Relaxed surfaces of Sr2Pt4As2Si (I-4m2)

Miller indices refer to the conventional cell with roughly a = 4.3 Å, c = 19.9 Å. A slab's termination, or an adsorbate's site, needn't be the most stable one. Unless it was free, the lattice is the bulk crystal's, which may come from another functional.

A (114) slab (8 As, 16 Pt, 4 Si and 8 Sr atoms), relaxed in RPBE:
36
Lattice="6.1052 0 0 3.0526 11.9168 0 0 0 24.7595" pbc="T T F"
As 3.058 11.434 7.639
Pt 6.386 5.412 7.951
Sr 2.997 0.643 8.422
Sr 3.13 6.576 8.351
Si 1.283 3.443 8.591
Pt 7.777 9.654 8.624
Pt 4.438 9.698 8.726
As 6.143 7.689 8.883
Pt 5.933 1.66 9.063
Pt 3.025 3.759 10.17
As 6.128 10.077 10.623
Si 4.589 2.043 11.004
Sr 6.105 5.029 11.032
Pt 7.676 8.013 11.025
Pt 4.589 7.988 11.052
Sr 3.059 11.118 11.199
As 3.06 5.926 11.566
Pt 3.048 0.344 11.84
Pt 6.1 2.189 12.919
As 3.06 8.524 13.193
Sr 3.059 3.332 13.56
Pt 7.676 6.437 13.735
Pt 4.589 6.462 13.708
Sr 6.105 9.421 13.727
Si 1.537 0.49 13.756
As 6.128 4.373 14.137
Pt 3.025 10.692 14.589
Pt 2.88 0.873 15.697
As 6.143 6.761 15.877
Pt 4.438 4.752 16.034
Pt 1.672 4.796 16.136
Si 7.388 11.007 16.168
Sr 6.05 1.89 16.337
Sr 3.13 7.874 16.409
Pt 6.386 9.038 16.809
As 3.058 3.016 17.121

A (114) slab with H added as an adsorbate (8 As, 1 H, 16 Pt, 4 Si and 8 Sr atoms), relaxed in RPBE with the first 18 atoms held:
37
Lattice="6.1052 0 0 3.0526 11.9168 0 0 0 24.7595" pbc="T T F"
As 3.058 11.434 6.389
Pt 6.386 5.412 6.701
Sr 3.13 6.576 7.101
Sr 2.997 0.643 7.172
Si 1.283 3.443 7.341
Pt 7.777 9.654 7.374
Pt 4.438 9.698 7.476
As 6.143 7.689 7.633
Pt 5.933 1.66 7.813
Pt 3.025 3.759 8.92
As 6.128 10.077 9.373
Si 4.589 2.043 9.754
Sr 6.105 5.029 9.782
Pt 4.589 7.988 9.802
Pt 7.676 8.013 9.775
Sr 3.059 11.118 9.949
As 3.06 5.926 10.316
Pt 3.048 0.344 10.59
Pt 6.087 2.184 11.675
As 3.067 8.503 11.959
Sr 3.069 3.352 12.34
Pt 7.668 6.424 12.44
Pt 4.619 6.454 12.43
Sr 6.101 9.407 12.441
Si 1.541 0.493 12.51
As 6.143 4.368 12.89
Pt 3.083 10.668 13.377
Pt 2.9 0.816 14.451
As 6.177 6.851 14.598
Pt 4.514 4.789 14.841
Pt 1.659 4.821 14.908
Si 7.384 10.932 14.865
Sr 6.071 1.889 15.094
Sr 3.179 7.819 15.196
As 3.083 3.008 15.758
Pt 6.523 9.023 15.816
H 6.748 9.919 17.137

A (114) slab with H added as an adsorbate (8 As, 1 H, 16 Pt, 4 Si and 8 Sr atoms), relaxed in RPBE with the first 18 atoms held:
37
Lattice="6.1052 0 0 3.0526 11.9168 0 0 0 24.7595" pbc="T T F"
As 3.058 11.434 6.389
Pt 6.386 5.412 6.701
Sr 3.13 6.576 7.101
Sr 2.997 0.643 7.172
Si 1.283 3.443 7.341
Pt 7.777 9.654 7.374
Pt 4.438 9.698 7.476
As 6.143 7.689 7.633
Pt 5.933 1.66 7.813
Pt 3.025 3.759 8.92
As 6.128 10.077 9.373
Si 4.589 2.043 9.754
Sr 6.105 5.029 9.782
Pt 4.589 7.988 9.802
Pt 7.676 8.013 9.775
Sr 3.059 11.118 9.949
As 3.06 5.926 10.316
Pt 3.048 0.344 10.59
Pt 6.091 2.187 11.669
As 3.094 8.531 11.938
Sr 3.058 3.329 12.293
Si 1.504 0.48 12.494
Pt 7.699 6.441 12.49
Pt 4.61 6.474 12.455
Sr 6.139 9.48 12.526
As 6.132 4.373 12.886
Pt 3.028 10.694 13.327
Pt 2.856 0.893 14.419
As 6.151 6.747 14.636
Pt 4.444 4.745 14.759
Pt 1.692 4.817 14.878
Si 7.489 11.069 15.072
Sr 6.051 1.861 15.153
Sr 3.144 7.891 15.169
Pt 6.388 9.04 15.501
As 3.061 2.999 15.813
H 8.189 11.66 16.342

A (114) slab with H added as an adsorbate (8 As, 1 H, 16 Pt, 4 Si and 8 Sr atoms), relaxed in RPBE with the first 18 atoms held:
37
Lattice="6.1052 0 0 3.0526 11.9168 0 0 0 24.7595" pbc="T T F"
As 3.058 11.434 6.389
Pt 6.386 5.412 6.701
Sr 3.13 6.576 7.101
Sr 2.997 0.643 7.172
Si 1.283 3.443 7.341
Pt 7.777 9.654 7.374
Pt 4.438 9.698 7.476
As 6.143 7.689 7.633
Pt 5.933 1.66 7.813
Pt 3.025 3.759 8.92
As 6.128 10.077 9.373
Si 4.589 2.043 9.754
Sr 6.105 5.029 9.782
Pt 4.589 7.988 9.802
Pt 7.676 8.013 9.775
Sr 3.059 11.118 9.949
As 3.06 5.926 10.316
Pt 3.048 0.344 10.59
Pt 6.087 2.189 11.678
As 3.047 8.526 11.941
Sr 3.045 3.34 12.311
Pt 4.597 6.477 12.428
Si 1.521 0.507 12.479
Pt 7.638 6.452 12.467
Sr 6.096 9.43 12.474
As 6.171 4.36 12.938
Pt 3.058 10.688 13.345
Pt 2.849 0.805 14.418
As 6.058 6.821 14.616
Pt 4.421 4.735 14.729
Si 7.415 10.984 14.908
Sr 6.043 1.891 15.092
Pt 1.585 4.954 15.068
Sr 3.06 7.874 15.177
Pt 6.327 9.081 15.569
As 3.036 2.957 15.72
H 1.94 5.438 16.547

A (114) slab with CO added as an adsorbate (8 As, 1 C, 1 O, 16 Pt, 4 Si and 8 Sr atoms), relaxed in RPBE with the first 18 atoms held:
38
Lattice="6.1052 0 0 3.0526 11.9168 0 0 0 24.7595" pbc="T T F"
As 3.058 11.434 6.389
Pt 6.386 5.412 6.701
Sr 3.13 6.576 7.101
Sr 2.997 0.643 7.172
Si 1.283 3.443 7.341
Pt 7.777 9.654 7.374
Pt 4.438 9.698 7.476
As 6.143 7.689 7.633
Pt 5.933 1.66 7.813
Pt 3.025 3.759 8.92
As 6.128 10.077 9.373
Si 4.589 2.043 9.754
Sr 6.105 5.029 9.782
Pt 4.589 7.988 9.802
Pt 7.676 8.013 9.775
Sr 3.059 11.118 9.949
As 3.06 5.926 10.316
Pt 3.048 0.344 10.59
Pt 6.101 2.195 11.662
As 3.073 8.521 11.972
Sr 3.065 3.338 12.324
Pt 4.603 6.468 12.445
Si 1.534 0.496 12.506
Pt 7.676 6.442 12.459
Sr 6.121 9.403 12.456
As 6.14 4.377 12.887
Pt 3.088 10.666 13.38
Pt 2.906 0.806 14.438
As 6.15 6.848 14.6
Pt 4.469 4.775 14.795
Pt 1.66 4.829 14.884
Si 7.38 10.894 14.875
Sr 6.058 1.873 15.078
Sr 3.123 7.825 15.205
As 3.056 3.002 15.768
Pt 6.345 9.039 15.902
C 6.015 9.192 17.769
O 5.892 9.405 18.907
